Relaxed structures from a DFT study of these cases:
- a single Ru adatom on TiN(111), with a full layer of NH in the places of the next N
- a 2-atom Ru cluster on TiN(111), with a full layer of NH in the places of the next N
- a 3-atom Ru cluster on TiN(111), with a full layer of NH in the places of the next N
- a 4-atom Ru cluster on TiN(111), with a full layer of NH in the places of the next N
- a 5-atom Ru cluster on TiN(111), with a full layer of NH in the places of the next N
- a 6-atom Ru cluster on TiN(111), with a full layer of NH in the places of the next N

They can include metastable forms and reference structures, such as a clean host or a free molecule. Learned potentials proposed many of the starting structures, and made any amorphous part.

A slab (H12N48O12Ru3Ti48, net moment 4.3 μB), relaxed in r2SCAN+rVV10 with the first 48 atoms held:
123
Lattice="10.3475 0 0 -5.1737 8.9612 0 0 0 28.9" pbc="T T F"
O 1.725 0 2
O 6.898 0 2
O -0.862 1.494 2
O 4.311 1.494 2
O 1.725 2.987 2
O 6.898 2.987 2
O -0.862 4.481 2
O 4.311 4.481 2
O -3.449 5.974 2
O 1.725 5.974 2
O -0.862 7.468 2
O 4.311 7.468 2
Ti 3.449 0 2.95
Ti 8.623 0 2.95
Ti 0.862 1.494 2.95
Ti 6.036 1.494 2.95
Ti -1.725 2.987 2.95
Ti 3.449 2.987 2.95
Ti 0.862 4.481 2.95
Ti 6.036 4.481 2.95
Ti -1.725 5.974 2.95
Ti 3.449 5.974 2.95
Ti -4.312 7.468 2.95
Ti 0.862 7.468 2.95
N 0 0 4.17
N 5.174 0 4.17
N 2.587 1.494 4.17
N 7.761 1.494 4.17
N 0 2.987 4.17
N 5.174 2.987 4.17
N -2.587 4.481 4.17
N 2.587 4.481 4.17
N 0 5.974 4.17
N 5.174 5.974 4.17
N -2.587 7.468 4.17
N 2.587 7.468 4.17
Ti 1.725 0 5.389
Ti 6.898 0 5.389
Ti -0.862 1.494 5.389
Ti 4.311 1.494 5.389
Ti 1.725 2.987 5.389
Ti 6.898 2.987 5.389
Ti -0.862 4.481 5.389
Ti 4.311 4.481 5.389
Ti -3.449 5.974 5.389
Ti 1.725 5.974 5.389
Ti -0.862 7.468 5.389
Ti 4.311 7.468 5.389
N 0.866 1.489 6.601
N 6.032 1.494 6.609
N -1.727 2.99 6.601
N 3.447 2.984 6.602
N 0.859 4.481 6.609
N 6.038 4.486 6.603
N -1.722 5.979 6.617
N 3.447 5.977 6.604
N -4.304 7.467 6.61
N 0.861 7.468 6.616
N -1.721 8.957 6.616
N 3.446 8.959 6.603
Ti 10.343 0 7.811
Ti 2.583 1.501 7.821
Ti 7.769 1.49 7.809
Ti -0.01 2.966 7.806
Ti 5.165 3.004 7.808
Ti 2.597 4.485 7.811
Ti 7.757 4.472 7.823
Ti 0 5.98 7.85
Ti 5.17 5.975 7.814
Ti -2.583 7.469 7.848
Ti 2.596 7.468 7.825
Ti 0 8.957 7.848
N 4.294 1.488 9.043
N 9.483 1.492 9.037
N 1.718 2.993 9.034
N 6.892 2.982 9.036
N -0.88 4.486 9.041
N 4.311 4.481 9.039
N 4.324 7.467 9.047
N 1.725 8.942 9.049
N 1.736 0.003 9.051
N -3.436 5.973 9.052
N 1.729 5.994 9.051
N -0.842 7.468 9.085
Ti 8.614 0.037 10.235
Ti 6.062 1.536 10.205
Ti 0.886 4.434 10.202
Ti 0.853 1.473 10.26
Ti -1.714 3.002 10.277
Ti 3.461 2.972 10.277
Ti 6.025 4.501 10.266
Ti 3.437 5.94 10.255
Ti 6.009 7.469 10.253
Ti 3.444 0 10.355
Ti -1.736 5.977 10.355
Ti 0.909 7.47 10.358
N 7.755 1.508 11.331
N 0.003 2.978 11.334
N 5.177 2.995 11.335
N 2.579 4.457 11.33
N 5.178 0.116 11.428
N 2.571 1.505 11.36
N 7.747 4.467 11.359
N 0.006 5.853 11.414
N 5.159 5.976 11.352
N 5.154 8.958 11.353
N -2.663 7.469 11.482
N 2.615 7.453 11.492
H 3.402 7.613 12.13
H 5.503 0.669 12.226
H 0.306 5.275 12.207
H 7.768 1.489 12.347
H 0.026 2.948 12.349
H 5.195 3.027 12.35
H 2.569 4.491 12.347
H -3.263 7.462 12.305
H 0.004 0.087 12.365
H 2.546 1.542 12.374
H 7.738 4.453 12.375
H 5.147 5.921 12.366
Ru -0.709 7.452 12.351
Ru 1.517 7.347 13.484
Ru -0.342 7.127 14.756

A slab (H12N48O12Ru3Ti48, net moment 4.4 μB), relaxed in r2SCAN+rVV10 with the first 48 atoms held:
123
Lattice="10.3475 0 0 -5.1737 8.9612 0 0 0 28.9" pbc="T T F"
O 1.725 0 2
O 6.898 0 2
O -0.862 1.494 2
O 4.311 1.494 2
O 1.725 2.987 2
O 6.898 2.987 2
O -0.862 4.481 2
O 4.311 4.481 2
O -3.449 5.974 2
O 1.725 5.974 2
O -0.862 7.468 2
O 4.311 7.468 2
Ti 3.449 0 2.95
Ti 8.623 0 2.95
Ti 0.862 1.494 2.95
Ti 6.036 1.494 2.95
Ti -1.725 2.987 2.95
Ti 3.449 2.987 2.95
Ti 0.862 4.481 2.95
Ti 6.036 4.481 2.95
Ti -1.725 5.974 2.95
Ti 3.449 5.974 2.95
Ti -4.312 7.468 2.95
Ti 0.862 7.468 2.95
N 0 0 4.17
N 5.174 0 4.17
N 2.587 1.494 4.17
N 7.761 1.494 4.17
N 0 2.987 4.17
N 5.174 2.987 4.17
N -2.587 4.481 4.17
N 2.587 4.481 4.17
N 0 5.974 4.17
N 5.174 5.974 4.17
N -2.587 7.468 4.17
N 2.587 7.468 4.17
Ti 1.725 0 5.389
Ti 6.898 0 5.389
Ti -0.862 1.494 5.389
Ti 4.311 1.494 5.389
Ti 1.725 2.987 5.389
Ti 6.898 2.987 5.389
Ti -0.862 4.481 5.389
Ti 4.311 4.481 5.389
Ti -3.449 5.974 5.389
Ti 1.725 5.974 5.389
Ti -0.862 7.468 5.389
Ti 4.311 7.468 5.389
N 8.623 0.004 6.602
N 0.862 1.496 6.608
N 6.039 1.495 6.603
N -1.722 2.99 6.614
N 3.445 2.99 6.603
N 0.861 4.481 6.614
N 6.038 4.481 6.607
N -1.722 5.972 6.614
N 3.445 5.972 6.603
N -4.308 7.467 6.603
N 0.862 7.466 6.608
N -1.724 8.957 6.602
Ti 5.169 0.008 7.81
Ti 2.598 1.49 7.808
Ti 7.755 1.485 7.825
Ti 0.002 2.992 7.842
Ti 5.167 2.979 7.808
Ti -2.585 4.481 7.838
Ti 2.597 4.481 7.829
Ti 0.002 5.971 7.842
Ti 5.168 5.983 7.808
Ti -2.593 7.477 7.825
Ti 2.598 7.472 7.808
Ti 5.169 8.954 7.809
N 1.72 0.01 9.04
N 4.31 1.494 9.041
N 9.471 1.5 9.044
N 1.724 3.004 9.049
N 6.911 2.979 9.043
N 4.328 4.481 9.044
N -3.437 5.983 9.043
N 1.724 5.958 9.05
N -0.876 7.462 9.044
N 4.31 7.467 9.041
N 1.72 8.952 9.041
N -0.86 4.481 9.081
Ti 0.878 1.461 10.217
Ti 5.995 4.481 10.22
Ti 0.878 7.502 10.216
Ti 8.636 0.006 10.274
Ti 6.033 1.513 10.268
Ti 3.433 2.975 10.27
Ti 8.621 2.976 10.337
Ti -1.726 5.987 10.336
Ti 3.432 5.987 10.271
Ti 6.033 7.45 10.268
Ti -1.711 8.957 10.274
Ti 0.856 4.481 10.377
N 5.178 0.005 11.339
N 2.586 1.487 11.341
N 5.17 2.993 11.34
N 5.17 5.97 11.34
N 2.585 7.476 11.341
N -5.169 8.957 11.339
N 7.752 1.482 11.358
N 0.036 2.916 11.444
N 2.6 4.481 11.367
N 7.699 4.481 11.44
N 0.035 6.046 11.444
N -2.596 7.479 11.358
H 0.336 2.345 12.236
H 7.045 4.481 12.227
H 0.336 6.615 12.236
H 5.201 0.053 12.353
H 2.608 1.461 12.356
H 7.741 1.509 12.376
H 5.14 2.987 12.355
Ru -0.896 4.481 12.414
H 2.655 4.48 12.381
H 5.141 5.975 12.355
H -2.607 7.452 12.376
H 2.608 7.5 12.356
H 5.202 8.907 12.353
Ru -1.416 3.39 14.593
Ru -1.425 5.574 14.592

A slab (H12N48O12Ru3Ti48), relaxed in r2SCAN+rVV10 with the first 48 atoms held:
123
Lattice="10.3475 0 0 -5.1737 8.9612 0 0 0 28.9" pbc="T T F"
O 1.725 0 2
O 6.898 0 2
O -0.862 1.494 2
O 4.311 1.494 2
O 1.725 2.987 2
O 6.898 2.987 2
O -0.862 4.481 2
O 4.311 4.481 2
O -3.449 5.974 2
O 1.725 5.974 2
O -0.862 7.468 2
O 4.311 7.468 2
Ti 3.449 0 2.95
Ti 8.623 0 2.95
Ti 0.862 1.494 2.95
Ti 6.036 1.494 2.95
Ti -1.725 2.987 2.95
Ti 3.449 2.987 2.95
Ti 0.862 4.481 2.95
Ti 6.036 4.481 2.95
Ti -1.725 5.974 2.95
Ti 3.449 5.974 2.95
Ti -4.312 7.468 2.95
Ti 0.862 7.468 2.95
N 0 0 4.17
N 5.174 0 4.17
N 2.587 1.494 4.17
N 7.761 1.494 4.17
N 0 2.987 4.17
N 5.174 2.987 4.17
N -2.587 4.481 4.17
N 2.587 4.481 4.17
N 0 5.974 4.17
N 5.174 5.974 4.17
N -2.587 7.468 4.17
N 2.587 7.468 4.17
Ti 1.725 0 5.389
Ti 6.898 0 5.389
Ti -0.862 1.494 5.389
Ti 4.311 1.494 5.389
Ti 1.725 2.987 5.389
Ti 6.898 2.987 5.389
Ti -0.862 4.481 5.389
Ti 4.311 4.481 5.389
Ti -3.449 5.974 5.389
Ti 1.725 5.974 5.389
Ti -0.862 7.468 5.389
Ti 4.311 7.468 5.389
N 0.869 1.49 6.601
N 6.026 1.491 6.6
N -1.721 2.992 6.596
N 3.443 2.991 6.611
N 0.859 4.489 6.605
N 6.037 4.492 6.609
N -1.722 5.975 6.621
N 3.455 5.978 6.614
N -4.3 7.463 6.619
N 0.854 7.462 6.611
N -1.73 8.949 6.613
N 3.455 8.954 6.596
Ti 0.005 0 7.803
Ti 5.156 0.009 7.819
Ti 2.597 1.478 7.812
Ti 7.763 1.488 7.771
Ti 0.012 2.989 7.799
Ti 5.183 3 7.789
Ti 2.57 4.495 7.83
Ti 7.754 4.465 7.811
Ti 5.176 5.977 7.849
Ti 2.58 7.476 7.791
Ti 0.014 5.968 7.854
Ti -2.579 7.46 7.89
N 6.887 0.007 9.01
N 4.276 1.487 9.046
N 9.468 1.49 9.002
N 1.7 3.019 9.034
N 6.859 2.983 9.024
N 4.318 4.506 9.042
N -3.425 5.955 9.04
N 1.752 5.99 9.024
N -0.841 4.457 9.052
N -0.853 7.467 9.052
N 4.348 7.462 9.054
N -3.439 8.944 9.082
Ti 8.608 0.003 10.207
Ti 0.864 1.502 10.2
Ti 6.01 1.513 10.212
Ti 8.59 2.932 10.199
Ti 3.437 3.014 10.201
Ti 6.012 4.499 10.35
Ti -1.675 5.86 10.313
Ti 3.442 6.01 10.329
Ti 0.877 7.529 10.255
Ti 0.794 4.436 10.413
Ti -4.285 7.539 10.423
Ti -1.765 8.958 10.433
N 10.293 0.072 11.321
N 7.736 1.483 11.302
N 2.57 1.605 11.304
N -0.038 2.862 11.317
N 5.144 2.982 11.324
N 5.176 0.078 11.476
N 7.672 4.29 11.461
N 2.623 4.441 11.465
N 5.103 5.956 11.507
N 2.686 7.604 11.485
N -0.326 5.323 12.044
Ru 1.501 6.083 12.05
Ru -3.246 6.177 12.063
Ru -0.877 7.253 12.133
N -2.784 8.107 12.062
H -0.063 0.149 12.332
H 5.55 0.573 12.284
H 7.76 1.446 12.317
H 2.518 1.659 12.315
H -0.065 2.793 12.329
H 5.179 2.956 12.338
H 7.878 3.683 12.252
H 2.971 3.965 12.296
H 3.015 8.126 12.296
H 4.538 5.935 12.357
H -0.698 4.681 12.739
H -3.107 8.756 12.779

A slab (H12N48O12Ru3Ti48, net moment 1.8 μB), relaxed in RPBE with the first 48 atoms held:
123
Lattice="10.3475 0 0 -5.1737 8.9612 0 0 0 28.9" pbc="T T F"
O 1.725 0 2
O 6.898 0 2
O -0.862 1.494 2
O 4.311 1.494 2
O 1.725 2.987 2
O 6.898 2.987 2
O -0.862 4.481 2
O 4.311 4.481 2
O -3.449 5.974 2
O 1.725 5.974 2
O -0.862 7.468 2
O 4.311 7.468 2
Ti 3.449 0 2.95
Ti 8.623 0 2.95
Ti 0.862 1.494 2.95
Ti 6.036 1.494 2.95
Ti -1.725 2.987 2.95
Ti 3.449 2.987 2.95
Ti 0.862 4.481 2.95
Ti 6.036 4.481 2.95
Ti -1.725 5.974 2.95
Ti 3.449 5.974 2.95
Ti -4.312 7.468 2.95
Ti 0.862 7.468 2.95
N 0 0 4.17
N 5.174 0 4.17
N 2.587 1.494 4.17
N 7.761 1.494 4.17
N 0 2.987 4.17
N 5.174 2.987 4.17
N -2.587 4.481 4.17
N 2.587 4.481 4.17
N 0 5.974 4.17
N 5.174 5.974 4.17
N -2.587 7.468 4.17
N 2.587 7.468 4.17
Ti 1.725 0 5.389
Ti 6.898 0 5.389
Ti -0.862 1.494 5.389
Ti 4.311 1.494 5.389
Ti 1.725 2.987 5.389
Ti 6.898 2.987 5.389
Ti -0.862 4.481 5.389
Ti 4.311 4.481 5.389
Ti -3.449 5.974 5.389
Ti 1.725 5.974 5.389
Ti -0.862 7.468 5.389
Ti 4.311 7.468 5.389
N 3.45 0.001 6.643
N 0.861 1.489 6.642
N 6.032 1.493 6.638
N 3.44 2.987 6.643
N 8.622 2.987 6.639
N 0.861 4.485 6.643
N 6.032 4.482 6.638
N -1.721 5.978 6.64
N 3.45 5.973 6.643
N 0.864 7.474 6.644
N 6.038 7.462 6.644
N 3.453 8.958 6.64
Ti 5.171 0.006 7.9
Ti 2.578 1.487 7.892
Ti 7.757 1.488 7.862
Ti -0.001 2.987 7.878
Ti 5.164 2.987 7.877
Ti -2.591 4.487 7.862
Ti 2.578 4.487 7.892
Ti 0.004 5.985 7.891
Ti 5.171 5.969 7.9
Ti -2.584 7.474 7.894
Ti 2.59 7.462 7.894
Ti 5.178 8.95 7.891
N 1.718 0.009 9.146
N 6.904 0.001 9.124
N -0.846 1.488 9.112
N 4.303 1.496 9.117
N 1.704 2.987 9.136
N 6.879 2.987 9.1
N -0.846 4.487 9.112
N 4.303 4.479 9.117
N -3.444 5.973 9.124
N 1.718 5.966 9.146
N -0.854 7.464 9.126
N 4.319 7.471 9.126
Ti 8.6 0.018 10.346
Ti 3.453 2.987 10.305
Ti 8.593 2.987 10.308
Ti -1.748 5.957 10.346
Ti 0.844 1.513 10.402
Ti 6.024 1.489 10.373
Ti 0.844 4.461 10.401
Ti 6.024 4.485 10.373
Ti 3.461 6.018 10.361
Ti -4.298 7.46 10.371
Ti 0.875 7.476 10.371
Ti -1.713 8.917 10.361
N -0.101 2.987 11.396
N 7.744 1.504 11.451
N 5.161 2.987 11.483
N 7.744 4.47 11.451
N 5.177 5.978 11.48
N -2.562 7.43 11.48
N 2.611 7.506 11.48
N 0.003 8.958 11.48
N 0.04 0.003 11.648
N 2.65 1.46 11.616
N 2.65 4.514 11.616
N 0.04 5.971 11.648
H 3.429 1.731 12.234
H 3.427 4.241 12.235
H -0.264 2.987 12.422
H -0.589 6.37 12.354
H 4.586 8.565 12.355
H 7.787 1.537 12.47
H 5.278 2.987 12.499
H -2.56 4.437 12.47
H 5.189 5.981 12.501
H -2.646 7.476 12.497
H 2.528 7.461 12.497
H 0.015 8.953 12.501
Ru 1.244 1.18 13.032
Ru 1.243 4.794 13.032
Ru 1.126 2.987 14.334

A slab (H12N48O12Ru3Ti48, net moment 0.9 μB), relaxed in PBEsol with the first 48 atoms held:
123
Lattice="10.3475 0 0 -5.1737 8.9612 0 0 0 28.9" pbc="T T F"
O 1.725 0 2
O 6.898 0 2
O -0.862 1.494 2
O 4.311 1.494 2
O 1.725 2.987 2
O 6.898 2.987 2
O -0.862 4.481 2
O 4.311 4.481 2
O -3.449 5.974 2
O 1.725 5.974 2
O -0.862 7.468 2
O 4.311 7.468 2
Ti 3.449 0 2.95
Ti 8.623 0 2.95
Ti 0.862 1.494 2.95
Ti 6.036 1.494 2.95
Ti -1.725 2.987 2.95
Ti 3.449 2.987 2.95
Ti 0.862 4.481 2.95
Ti 6.036 4.481 2.95
Ti -1.725 5.974 2.95
Ti 3.449 5.974 2.95
Ti -4.312 7.468 2.95
Ti 0.862 7.468 2.95
N 0 0 4.17
N 5.174 0 4.17
N 2.587 1.494 4.17
N 7.761 1.494 4.17
N 0 2.987 4.17
N 5.174 2.987 4.17
N -2.587 4.481 4.17
N 2.587 4.481 4.17
N 0 5.974 4.17
N 5.174 5.974 4.17
N -2.587 7.468 4.17
N 2.587 7.468 4.17
Ti 1.725 0 5.389
Ti 6.898 0 5.389
Ti -0.862 1.494 5.389
Ti 4.311 1.494 5.389
Ti 1.725 2.987 5.389
Ti 6.898 2.987 5.389
Ti -0.862 4.481 5.389
Ti 4.311 4.481 5.389
Ti -3.449 5.974 5.389
Ti 1.725 5.974 5.389
Ti -0.862 7.468 5.389
Ti 4.311 7.468 5.389
N 3.452 0.001 6.598
N 0.862 1.488 6.595
N 6.031 1.491 6.593
N 3.439 2.987 6.596
N 8.618 2.987 6.59
N 0.862 4.486 6.595
N 6.031 4.483 6.593
N -1.72 5.978 6.594
N 3.451 5.973 6.598
N -4.308 7.462 6.598
N 0.866 7.473 6.598
N 3.453 8.958 6.594
Ti 5.174 0 7.824
Ti 2.58 1.49 7.813
Ti 7.755 1.487 7.785
Ti -0.006 2.987 7.784
Ti 5.162 2.987 7.797
Ti 2.581 4.485 7.814
Ti 7.755 4.487 7.785
Ti 0.006 5.99 7.81
Ti 5.174 5.974 7.824
Ti -2.582 7.472 7.819
Ti 2.592 7.464 7.819
Ti 5.18 8.946 7.81
N 1.717 0.012 9.041
N -0.853 1.484 8.998
N 4.307 1.493 9.009
N 1.711 2.987 9.028
N 6.876 2.987 8.992
N -0.853 4.491 8.998
N 4.307 4.481 9.009
N -3.444 5.977 9.02
N 1.717 5.962 9.041
N -0.851 7.461 9.024
N 4.322 7.475 9.024
N 1.73 8.959 9.02
Ti 8.592 0.011 10.213
Ti 0.821 1.531 10.235
Ti 6.03 1.486 10.233
Ti 3.466 2.987 10.181
Ti 8.585 2.987 10.163
Ti 0.821 4.444 10.235
Ti 6.03 4.489 10.233
Ti -1.756 5.963 10.213
Ti 3.463 6.013 10.219
Ti -4.298 7.462 10.239
Ti 0.876 7.473 10.239
Ti -1.711 8.922 10.218
N -0.124 2.987 11.206
N 7.743 1.505 11.289
N 5.17 2.987 11.321
N 7.743 4.469 11.289
N 5.18 5.979 11.318
N -2.562 7.437 11.328
N 2.612 7.499 11.329
N 0.006 8.956 11.318
N 2.7 1.476 11.441
N 2.7 4.499 11.441
N 0.03 0.004 11.511
N 0.03 5.971 11.511
H 3.494 1.711 12.07
H 3.492 4.258 12.07
H -0.653 6.404 12.158
H 4.524 8.53 12.159
H 7.815 1.548 12.31
H -0.327 2.989 12.25
H 5.308 2.987 12.338
H -2.533 4.427 12.31
H 5.191 5.985 12.342
H 2.512 7.425 12.348
H -2.663 7.512 12.347
H 0.017 8.949 12.342
Ru 1.24 1.17 12.712
Ru 1.242 4.808 12.712
Ru 0.901 2.99 13.933

A slab (H12N48O12Ru3Ti48, net moment 4.1 μB), relaxed in RPBE with the first 48 atoms held:
123
Lattice="10.3475 0 0 -5.1737 8.9612 0 0 0 28.9" pbc="T T F"
O 1.725 0 2
O 6.898 0 2
O -0.862 1.494 2
O 4.311 1.494 2
O 1.725 2.987 2
O 6.898 2.987 2
O -0.862 4.481 2
O 4.311 4.481 2
O -3.449 5.974 2
O 1.725 5.974 2
O -0.862 7.468 2
O 4.311 7.468 2
Ti 3.449 0 2.95
Ti 8.623 0 2.95
Ti 0.862 1.494 2.95
Ti 6.036 1.494 2.95
Ti -1.725 2.987 2.95
Ti 3.449 2.987 2.95
Ti 0.862 4.481 2.95
Ti 6.036 4.481 2.95
Ti -1.725 5.974 2.95
Ti 3.449 5.974 2.95
Ti -4.312 7.468 2.95
Ti 0.862 7.468 2.95
N 0 0 4.17
N 5.174 0 4.17
N 2.587 1.494 4.17
N 7.761 1.494 4.17
N 0 2.987 4.17
N 5.174 2.987 4.17
N -2.587 4.481 4.17
N 2.587 4.481 4.17
N 0 5.974 4.17
N 5.174 5.974 4.17
N -2.587 7.468 4.17
N 2.587 7.468 4.17
Ti 1.725 0 5.389
Ti 6.898 0 5.389
Ti -0.862 1.494 5.389
Ti 4.311 1.494 5.389
Ti 1.725 2.987 5.389
Ti 6.898 2.987 5.389
Ti -0.862 4.481 5.389
Ti 4.311 4.481 5.389
Ti -3.449 5.974 5.389
Ti 1.725 5.974 5.389
Ti -0.862 7.468 5.389
Ti 4.311 7.468 5.389
N 0.866 1.492 6.637
N 6.034 1.491 6.641
N -1.725 2.99 6.636
N 3.448 2.984 6.638
N 0.861 4.483 6.641
N 6.04 4.482 6.635
N -1.723 5.979 6.649
N 3.447 5.976 6.636
N -4.308 7.468 6.641
N 0.858 7.469 6.649
N -1.723 8.96 6.649
N 3.446 8.959 6.635
Ti 5.169 0 7.903
Ti 10.34 0.008 7.862
Ti 2.581 1.504 7.886
Ti 7.769 1.491 7.867
Ti -0.004 2.979 7.867
Ti 5.172 2.997 7.864
Ti 2.596 4.482 7.868
Ti 7.757 4.471 7.882
Ti -0.001 5.976 7.898
Ti 5.172 5.965 7.866
Ti -2.582 7.472 7.904
Ti 2.6 7.467 7.881
N 1.742 0.007 9.127
N -0.86 1.493 9.114
N 4.297 1.482 9.127
N 1.715 3.004 9.121
N 6.891 2.976 9.115
N -0.874 4.49 9.121
N 4.311 4.478 9.114
N -3.436 5.966 9.119
N 1.724 5.988 9.12
N 4.324 7.468 9.114
N 1.726 8.947 9.117
N -0.864 7.47 9.167
Ti 6.057 1.525 10.315
Ti 0.881 4.445 10.32
Ti 5.997 7.465 10.312
Ti 8.612 0.01 10.363
Ti 0.861 1.471 10.361
Ti -1.707 2.996 10.36
Ti 3.468 2.976 10.36
Ti 6.032 4.496 10.364
Ti -1.737 5.968 10.437
Ti 3.431 5.963 10.362
Ti 0.875 7.474 10.427
Ti -1.719 8.95 10.493
N 2.581 1.503 11.491
N 7.764 1.5 11.458
N 0.006 2.986 11.461
N 5.18 2.99 11.461
N 2.584 4.475 11.461
N 7.752 4.465 11.477
N 5.165 5.973 11.458
N 2.604 7.466 11.476
N 5.167 8.958 11.461
N 5.226 0.052 11.581
N 0.021 5.943 11.602
N -2.663 7.453 11.581
H 5.59 0.607 12.363
H 0.373 5.356 12.367
H -3.334 7.434 12.357
H 10.303 0.005 12.481
H 7.804 1.546 12.477
H 2.548 1.559 12.51
H 0.015 2.943 12.481
H 5.192 3.025 12.481
H 2.622 4.44 12.481
H -2.576 4.471 12.499
H 5.112 5.966 12.477
H 2.591 7.453 12.497
Ru -0.858 7.449 12.614
Ru -1.688 6.675 14.852
Ru 0.246 7.743 14.864

A slab (H12N48O12Ru3Ti48, net moment 2.1 μB), relaxed in PBEsol with the first 48 atoms held:
123
Lattice="10.3475 0 0 -5.1737 8.9612 0 0 0 28.9" pbc="T T F"
O 1.725 0 2
O 6.898 0 2
O -0.862 1.494 2
O 4.311 1.494 2
O 1.725 2.987 2
O 6.898 2.987 2
O -0.862 4.481 2
O 4.311 4.481 2
O -3.449 5.974 2
O 1.725 5.974 2
O -0.862 7.468 2
O 4.311 7.468 2
Ti 3.449 0 2.95
Ti 8.623 0 2.95
Ti 0.862 1.494 2.95
Ti 6.036 1.494 2.95
Ti -1.725 2.987 2.95
Ti 3.449 2.987 2.95
Ti 0.862 4.481 2.95
Ti 6.036 4.481 2.95
Ti -1.725 5.974 2.95
Ti 3.449 5.974 2.95
Ti -4.312 7.468 2.95
Ti 0.862 7.468 2.95
N 0 0 4.17
N 5.174 0 4.17
N 2.587 1.494 4.17
N 7.761 1.494 4.17
N 0 2.987 4.17
N 5.174 2.987 4.17
N -2.587 4.481 4.17
N 2.587 4.481 4.17
N 0 5.974 4.17
N 5.174 5.974 4.17
N -2.587 7.468 4.17
N 2.587 7.468 4.17
Ti 1.725 0 5.389
Ti 6.898 0 5.389
Ti -0.862 1.494 5.389
Ti 4.311 1.494 5.389
Ti 1.725 2.987 5.389
Ti 6.898 2.987 5.389
Ti -0.862 4.481 5.389
Ti 4.311 4.481 5.389
Ti -3.449 5.974 5.389
Ti 1.725 5.974 5.389
Ti -0.862 7.468 5.389
Ti 4.311 7.468 5.389
N 3.459 -0.001 6.604
N 8.624 0.002 6.596
N 0.865 1.49 6.591
N 6.031 1.484 6.604
N 3.449 2.987 6.593
N 8.611 2.978 6.601
N 0.858 4.481 6.587
N 6.038 4.476 6.591
N -1.727 5.974 6.596
N 3.451 5.979 6.587
N -4.297 7.473 6.601
N 0.86 7.471 6.603
Ti 0.001 0.008 7.797
Ti 2.589 1.489 7.803
Ti 7.747 1.468 7.838
Ti 0.006 2.98 7.772
Ti 5.177 2.984 7.803
Ti 2.584 4.487 7.779
Ti 7.753 4.482 7.798
Ti -0.017 5.96 7.795
Ti 5.177 5.966 7.771
Ti -2.558 7.467 7.839
Ti 2.607 7.475 7.794
Ti 0.001 8.957 7.863
N 1.751 0.014 9.025
N 4.304 1.505 9.034
N 9.475 1.477 9.014
N 1.709 2.996 8.994
N 6.873 2.971 9.025
N -0.891 4.463 9.011
N 4.312 4.499 8.994
N -3.43 5.974 9.014
N 1.728 5.97 8.978
N -0.855 7.457 9.022
N 4.341 7.484 9.01
N 1.73 8.949 9.023
Ti 0.905 7.396 10.145
Ti 0.833 1.5 10.222
Ti 3.426 3.028 10.201
Ti 8.608 2.975 10.198
Ti 0.851 4.466 10.192
Ti 6.045 4.51 10.223
Ti 3.468 5.978 10.191
Ti -4.292 7.474 10.197
Ti 3.444 0.084 10.295
Ti 5.966 1.541 10.293
Ti -1.705 5.967 10.308
Ti 3.446 8.943 10.31
N 2.509 1.572 11.299
N -0.023 2.971 11.29
N 5.144 3.094 11.298
N 2.579 4.495 11.281
N 7.753 4.461 11.311
N 5.2 5.986 11.29
N -5.154 8.959 11.311
N 7.746 1.496 11.433
N 0.027 5.84 11.404
N 2.692 7.378 11.402
N -2.583 7.48 11.433
N 4.837 0.582 11.889
Ru -0.665 7.559 12.203
Ru 1.544 8.834 12.208
H 10.316 0 12.333
H 2.463 1.602 12.32
H 8.025 2.056 12.252
H 0.005 3.034 12.311
H 5.145 3.15 12.32
H -2.568 4.514 12.333
H 2.587 4.491 12.307
H 0.474 5.505 12.283
H 5.123 5.996 12.311
H 2.746 6.852 12.3
H -3.207 7.505 12.253
H 4.447 1.254 12.559
Ru 0.756 7.653 14.073
